Relaxed structures from a DFT study of a 3-layer stack of GaSe in AbbA BccB CbbC stacking; sites lettered from the bottom, anions in capitals

They can include metastable forms, forms that only their symmetry keeps from distorting, and reference structures, such as a clean host or a free molecule. Many lattices were held, and may come from another functional.

A free-standing sheet (6 Ga and 6 Se atoms), relaxed in r2SCAN+rVV10:
12
Lattice="3.2484 -1.8754 0 3.2484 1.8754 0 0 0 35" pbc="T T F"
Se 0 0 7.057
Ga 2.166 0 8.22
Ga 2.166 0 10.652
Se 0 0 11.815
Se 2.166 0 15.111
Ga 4.331 0 16.273
Ga 4.331 0 18.705
Se 2.166 0 19.868
Se 4.331 0 23.196
Ga 2.166 0 24.359
Ga 2.166 0 26.791
Se 4.331 0 27.954

A free-standing sheet (2 Ga and 2 Se atoms), relaxed in r2SCAN+rVV10:
4
Lattice="3.2484 -1.8754 0 3.2484 1.8754 0 0 0 35" pbc="T T F"
Se 0 0 15.121
Ga 2.166 0 16.284
Ga 2.166 0 18.716
Se 0 0 19.879

A free-standing sheet (6 Ga and 6 Se atoms), relaxed in rev-vdW-DF2:
12
Lattice="3.2759 -1.8914 0 3.2759 1.8914 0 0 0 35" pbc="T T F"
Se 0 0 7.048
Ga 2.184 0 8.23
Ga 2.184 0 10.682
Se 0 0 11.867
Se 2.184 0 15.077
Ga 4.368 0 16.26
Ga 4.368 0 18.712
Se 2.184 0 19.896
Se 4.368 0 23.147
Ga 2.184 0 24.332
Ga 2.184 0 26.784
Se 4.368 0 27.966

A free-standing sheet (2 Ga and 2 Se atoms), relaxed in rev-vdW-DF2:
4
Lattice="3.2759 -1.8914 0 3.2759 1.8914 0 0 0 35" pbc="T T F"
Se 0 0 15.092
Ga 2.184 0 16.275
Ga 2.184 0 18.725
Se 0 0 19.908

A free-standing sheet (6 Ga and 6 Se atoms), relaxed in optB86b-vdW:
12
Lattice="3.2677 -1.8866 0 3.2677 1.8866 0 0 0 35" pbc="T T F"
Se 0 0 7.048
Ga 2.178 0 8.233
Ga 2.178 0 10.68
Se 0 0 11.867
Se 2.178 0 15.077
Ga 4.357 0 16.263
Ga 4.357 0 18.711
Se 2.178 0 19.898
Se 4.357 0 23.146
Ga 2.178 0 24.333
Ga 2.178 0 26.78
Se 4.357 0 27.965

A free-standing sheet (2 Ga and 2 Se atoms), relaxed in optB86b-vdW:
4
Lattice="3.2677 -1.8866 0 3.2677 1.8866 0 0 0 35" pbc="T T F"
Se 0 0 15.092
Ga 2.178 0 16.277
Ga 2.178 0 18.723
Se 0 0 19.908

A free-standing sheet (6 Ga and 6 Se atoms), relaxed in LDA:
12
Lattice="3.2099 -1.8532 0 3.2099 1.8532 0 0 0 35" pbc="T T F"
Se 0 0 7.274
Ga 2.14 0 8.441
Ga 2.14 0 10.846
Se 0 0 12.016
Se 2.14 0 15.112
Ga 4.28 0 16.281
Ga 4.28 0 18.686
Se 2.14 0 19.856
Se 4.28 0 23
Ga 2.14 0 24.171
Ga 2.14 0 26.575
Se 4.28 0 27.742

A free-standing sheet (2 Ga and 2 Se atoms), relaxed in LDA:
4
Lattice="3.2099 -1.8532 0 3.2099 1.8532 0 0 0 35" pbc="T T F"
Se 0 0 15.131
Ga 2.14 0 16.298
Ga 2.14 0 18.702
Se 0 0 19.869
